Relaxed structures: Fm-3m NaF(100) on Pna21 CdP2(010)

10 cells of NaF(100) on 2 of CdP2(010), with [021] along [100]; the film is strained by +1.7% and −2.4% in the plane and +0.4% along its normal. The learned potential PET-MAD placed the film on the substrate, for up to three pairs of terminations. DFT then relaxed up to 6 Å on each side of the interface, with the rest of the substrate held and the rest of the film rigid, and the same atoms of each slab alone.

The interface (28 Cd, 80 F, 80 Na and 56 P atoms), relaxed in r2SCAN+rVV10:
244
Lattice="0 9.9192 0 -10.3401 0 0 0 0 51.2" pbc="T T F"
Cd -5.304 1.208 6.539
Cd -0.134 1.208 6.539
P -7.185 9.587 6.961
P -2.014 9.587 6.961
P -8.476 1.167 8.021
P -3.306 1.167 8.021
P -5.917 8.567 8.42
P -0.747 8.567 8.42
Cd -7.952 3.349 9.187
Cd -2.782 3.349 9.187
P -9.641 9.915 9.464
P -4.471 9.915 9.464
P -9.675 5.179 9.582
P -4.505 5.179 9.582
Cd -7.695 8.373 10.292
Cd -2.525 8.373 10.292
P -5.921 3.811 10.633
P -0.75 3.811 10.633
P -8.575 6.155 11.188
P -3.405 6.155 11.188
Cd -5.185 1.514 11.441
Cd -0.015 1.514 11.441
P -6.998 4.927 12.149
P -1.828 4.927 12.149
P -6.983 9.857 12.363
P -1.813 9.857 12.363
Cd -10.337 6.48 13.047
Cd -5.167 6.48 13.047
P -8.55 1.186 13.271
P -3.38 1.186 13.271
P -5.965 8.733 13.906
P -0.795 8.733 13.906
Cd -7.752 3.439 14.13
Cd -2.582 3.439 14.13
P -9.568 0.062 14.815
P -4.398 0.062 14.815
P -9.568 5.022 15.064
P -4.398 5.022 15.064
Cd -7.752 8.398 15.749
Cd -2.582 8.398 15.749
P -5.965 3.774 15.972
P -0.795 3.774 15.972
P -8.55 6.145 16.607
P -3.38 6.145 16.607
Cd -10.337 1.521 16.831
Cd -5.167 1.521 16.831
P -6.983 4.897 17.516
P -1.813 4.897 17.516
P -6.983 9.857 17.765
P -1.813 9.857 17.765
Cd -10.337 6.48 18.45
Cd -5.167 6.48 18.45
P -8.55 1.186 18.674
P -3.38 1.186 18.674
P -5.965 8.733 19.308
P -0.795 8.733 19.308
Cd -7.752 3.439 19.532
Cd -2.582 3.439 19.532
P -9.586 0.093 20.236
P -4.421 0.086 20.228
P -4.414 4.998 20.443
P -9.578 5.006 20.451
Cd -7.774 8.436 21.132
Cd -2.612 8.42 21.109
P -5.998 3.776 21.401
P -0.81 3.751 21.389
P -8.488 6.125 21.962
P -3.315 6.11 21.951
Cd -10.233 1.572 22.348
Cd -5.147 1.553 22.297
P -1.926 4.713 23.003
P -7.075 4.764 23.024
P -1.886 0.04 23.078
P -7.042 9.898 23.178
Cd -0.212 6.528 23.36
Cd -5.341 6.599 23.386
P -3.343 1.383 24.154
P -8.484 1.304 24.263
P -0.777 8.716 24.481
P -5.879 8.75 24.638
P -9.757 0.137 25.612
P -4.579 0.371 25.631
Cd -7.934 8.394 26.026
Cd -2.568 8.954 26.164
F -7.9 7.463 28.216
Na -0.641 1.458 28.442
F -1.804 9.33 28.394
Na -7.927 2.451 28.52
Na -4.821 3.417 28.525
Na -1.712 4.4 28.543
Na -8.968 5.406 28.537
Na -5.813 6.389 28.543
Na -3.886 0.522 28.617
F -2.733 2.418 28.612
F -9.985 3.446 28.587
F -6.901 4.465 28.582
F -3.785 5.389 28.607
F -0.682 6.437 28.596
Na -10.021 8.438 28.552
F -8.895 0.429 28.714
F -5.891 1.5 28.733
Na -2.778 7.31 28.741
F -4.804 8.37 28.675
Na -6.812 9.456 28.714
F -8.947 5.449 30.848
Na -8.96 0.482 30.921
F -3.784 0.453 30.907
F -0.695 1.436 30.852
Na -5.871 1.478 30.948
Na -2.749 2.45 30.87
F -7.936 2.462 30.914
Na -9.994 3.431 30.858
F -4.818 3.443 30.901
Na -6.886 4.42 30.861
F -1.718 4.439 30.88
Na -3.797 5.403 30.903
F -5.878 6.426 30.864
Na -0.673 6.401 30.896
Na -7.93 7.411 30.922
F -2.742 7.404 30.939
F -9.995 8.393 30.855
Na -4.817 8.395 30.941
F -6.888 9.369 30.945
Na -1.727 9.4 30.893
F -8.965 0.464 33.199
Na -3.787 0.469 33.198
F -5.859 1.457 33.212
Na -0.692 1.463 33.18
Na -7.931 2.456 33.195
F -2.754 2.45 33.186
F -9.999 3.443 33.178
Na -4.823 3.442 33.193
F -6.892 4.437 33.183
Na -1.723 4.433 33.185
Na -8.957 5.416 33.182
F -3.792 5.428 33.193
Na -5.86 6.413 33.191
F -0.679 6.416 33.189
F -7.932 7.407 33.194
Na -2.749 7.406 33.212
Na -9.997 8.402 33.192
F -4.823 8.397 33.207
Na -6.893 9.393 33.216
F -1.717 9.393 33.188
Na -8.961 0.467 35.487
F -3.791 0.467 35.487
Na -5.859 1.459 35.487
F -0.689 1.459 35.487
F -7.927 2.451 35.487
Na -2.757 2.451 35.487
Na -9.995 3.443 35.487
F -4.825 3.443 35.487
Na -6.893 4.435 35.487
F -1.723 4.435 35.487
F -8.961 5.427 35.487
Na -3.791 5.427 35.487
F -5.859 6.419 35.487
Na -0.689 6.419 35.487
Na -7.927 7.411 35.487
F -2.757 7.411 35.487
F -9.995 8.403 35.487
Na -4.825 8.403 35.487
F -6.893 9.395 35.487
Na -1.723 9.395 35.487
F -8.961 0.467 37.768
Na -3.791 0.467 37.768
F -5.859 1.459 37.768
Na -0.689 1.459 37.768
Na -7.927 2.451 37.768
F -2.757 2.451 37.768
F -9.995 3.443 37.768
Na -4.825 3.443 37.768
F -6.893 4.435 37.768
Na -1.723 4.435 37.768
Na -8.961 5.427 37.768
F -3.791 5.427 37.768
Na -5.859 6.419 37.768
F -0.689 6.419 37.768
F -7.927 7.411 37.768
Na -2.757 7.411 37.768
Na -9.995 8.403 37.768
F -4.825 8.403 37.768
Na -6.893 9.395 37.768
F -1.723 9.395 37.768
Na -8.961 0.467 40.05
F -3.791 0.467 40.05
Na -5.859 1.459 40.05
F -0.689 1.459 40.05
F -7.927 2.451 40.05
Na -2.757 2.451 40.05
Na -9.995 3.443 40.05
F -4.825 3.443 40.05
Na -6.893 4.435 40.05
F -1.723 4.435 40.05
F -8.961 5.427 40.05
Na -3.791 5.427 40.05
F -5.859 6.419 40.05
Na -0.689 6.419 40.05
Na -7.927 7.411 40.05
F -2.757 7.411 40.05
F -9.995 8.403 40.05
Na -4.825 8.403 40.05
F -6.893 9.395 40.05
Na -1.723 9.395 40.05
F -8.955 0.472 42.34
Na -3.785 0.47 42.346
F -5.853 1.464 42.34
Na -0.683 1.462 42.346
Na -7.921 2.454 42.346
F -2.751 2.456 42.34
F -9.989 3.448 42.34
Na -4.819 3.446 42.346
F -6.887 4.44 42.34
Na -1.717 4.438 42.346
Na -8.955 5.43 42.346
F -3.785 5.432 42.34
Na -5.853 6.422 42.346
F -0.683 6.424 42.34
F -7.921 7.415 42.34
Na -2.751 7.414 42.346
Na -9.989 8.406 42.346
F -4.819 8.407 42.34
Na -6.887 9.398 42.346
F -1.717 9.399 42.34
Na -8.96 0.466 44.623
Na -5.858 1.458 44.623
Na -2.756 2.45 44.623
Na -9.994 3.442 44.623
Na -6.892 4.434 44.623
Na -3.79 5.426 44.623
Na -0.688 6.417 44.623
Na -7.926 7.409 44.623
Na -4.824 8.401 44.623
Na -1.722 9.393 44.623
F -3.789 0.467 44.659
F -0.687 1.459 44.659
F -7.925 2.451 44.659
F -4.823 3.443 44.659
F -1.721 4.435 44.659
F -8.959 5.427 44.659
F -5.857 6.419 44.659
F -2.755 7.411 44.659
F -9.993 8.403 44.659
F -6.891 9.395 44.659

The strained slab of Fm-3m NaF(100) alone (80 F and 80 Na atoms), relaxed in r2SCAN+rVV10:
160
Lattice="0 9.9192 0 -10.3401 0 0 0 0 30.24" pbc="T T F"
F -8.966 0.468 7.099
Na -3.797 0.466 7.121
F -5.864 1.46 7.099
Na -0.694 1.459 7.116
Na -7.934 2.451 7.116
F -2.762 2.451 7.101
F -10.001 3.443 7.099
Na -4.832 3.444 7.113
F -6.899 4.436 7.099
Na -1.728 4.435 7.115
Na -8.967 5.428 7.115
F -3.796 5.427 7.097
Na -5.865 6.419 7.116
F -0.694 6.419 7.099
F -7.932 7.412 7.098
Na -2.762 7.41 7.115
Na -10.001 8.403 7.114
F -4.83 8.402 7.1
Na -6.896 9.395 7.113
F -1.728 9.395 7.1
Na -8.967 0.467 9.398
F -3.797 0.468 9.403
Na -5.862 1.461 9.398
F -0.694 1.46 9.402
F -7.932 2.452 9.403
Na -2.761 2.453 9.397
Na -10.001 3.445 9.398
F -4.83 3.445 9.401
Na -6.898 4.436 9.4
F -1.728 4.436 9.402
F -8.966 5.429 9.402
Na -3.796 5.427 9.396
F -5.864 6.42 9.402
Na -0.694 6.42 9.398
Na -7.933 7.414 9.397
F -2.762 7.411 9.402
F -10 8.404 9.402
Na -4.829 8.402 9.4
F -6.896 9.396 9.401
Na -1.729 9.396 9.399
F -8.964 0.469 11.695
Na -3.797 0.469 11.695
F -5.863 1.461 11.695
Na -0.694 1.461 11.694
Na -7.931 2.452 11.695
F -2.761 2.452 11.694
F -10 3.445 11.694
Na -4.83 3.444 11.695
F -6.897 4.437 11.694
Na -1.728 4.436 11.695
Na -8.965 5.428 11.694
F -3.795 5.428 11.694
Na -5.863 6.42 11.695
F -0.693 6.42 11.694
F -7.931 7.412 11.694
Na -2.76 7.412 11.695
Na -9.998 8.403 11.696
F -4.829 8.404 11.695
Na -6.897 9.396 11.694
F -1.727 9.396 11.694
Na -8.965 0.47 13.987
F -3.795 0.47 13.987
Na -5.863 1.462 13.987
F -0.693 1.462 13.987
F -7.931 2.454 13.987
Na -2.761 2.454 13.987
Na -9.999 3.446 13.987
F -4.829 3.446 13.987
Na -6.897 4.437 13.987
F -1.727 4.437 13.987
F -8.965 5.429 13.987
Na -3.795 5.429 13.987
F -5.863 6.421 13.987
Na -0.693 6.421 13.987
Na -7.931 7.413 13.987
F -2.761 7.413 13.987
F -9.999 8.405 13.987
Na -4.829 8.405 13.987
F -6.897 9.397 13.987
Na -1.727 9.397 13.987
F -8.965 0.47 16.268
Na -3.795 0.47 16.268
F -5.863 1.462 16.268
Na -0.693 1.462 16.268
Na -7.931 2.454 16.268
F -2.761 2.454 16.268
F -9.999 3.446 16.268
Na -4.829 3.446 16.268
F -6.897 4.437 16.268
Na -1.727 4.437 16.268
Na -8.965 5.429 16.268
F -3.795 5.429 16.268
Na -5.863 6.421 16.268
F -0.693 6.421 16.268
F -7.931 7.413 16.268
Na -2.761 7.413 16.268
Na -9.999 8.405 16.268
F -4.829 8.405 16.268
Na -6.897 9.397 16.268
F -1.727 9.397 16.268
Na -8.965 0.47 18.549
F -3.795 0.47 18.549
Na -5.863 1.462 18.549
F -0.693 1.462 18.549
F -7.931 2.454 18.549
Na -2.761 2.454 18.549
Na -9.999 3.446 18.549
F -4.829 3.446 18.549
Na -6.897 4.437 18.549
F -1.727 4.437 18.549
F -8.965 5.429 18.549
Na -3.795 5.429 18.549
F -5.863 6.421 18.549
Na -0.693 6.421 18.549
Na -7.931 7.413 18.549
F -2.761 7.413 18.549
F -9.999 8.405 18.549
Na -4.829 8.405 18.549
F -6.897 9.397 18.549
Na -1.727 9.397 18.549
F -8.959 0.475 20.84
Na -3.789 0.473 20.846
F -5.857 1.466 20.84
Na -0.687 1.465 20.846
Na -7.925 2.457 20.846
F -2.755 2.458 20.84
Na -4.823 3.449 20.846
F -9.993 3.45 20.84
F -6.891 4.442 20.84
Na -1.721 4.44 20.846
Na -8.959 5.432 20.846
F -3.789 5.434 20.84
Na -5.857 6.424 20.846
F -0.687 6.426 20.84
F -7.925 7.418 20.84
Na -2.755 7.416 20.846
Na -9.993 8.408 20.846
F -4.823 8.41 20.84
Na -6.891 9.4 20.846
F -1.721 9.402 20.84
Na -8.964 0.468 23.122
Na -5.862 1.46 23.122
Na -2.76 2.452 23.122
Na -9.998 3.444 23.122
Na -6.896 4.436 23.122
Na -3.794 5.428 23.122
Na -0.692 6.42 23.122
Na -7.93 7.412 23.122
Na -4.828 8.404 23.122
Na -1.726 9.396 23.122
F -3.793 0.47 23.159
F -0.691 1.462 23.159
F -7.929 2.454 23.159
F -4.827 3.445 23.159
F -1.725 4.437 23.159
F -8.963 5.429 23.159
F -5.861 6.421 23.159
F -2.759 7.413 23.159
F -9.997 8.405 23.159
F -6.895 9.397 23.159
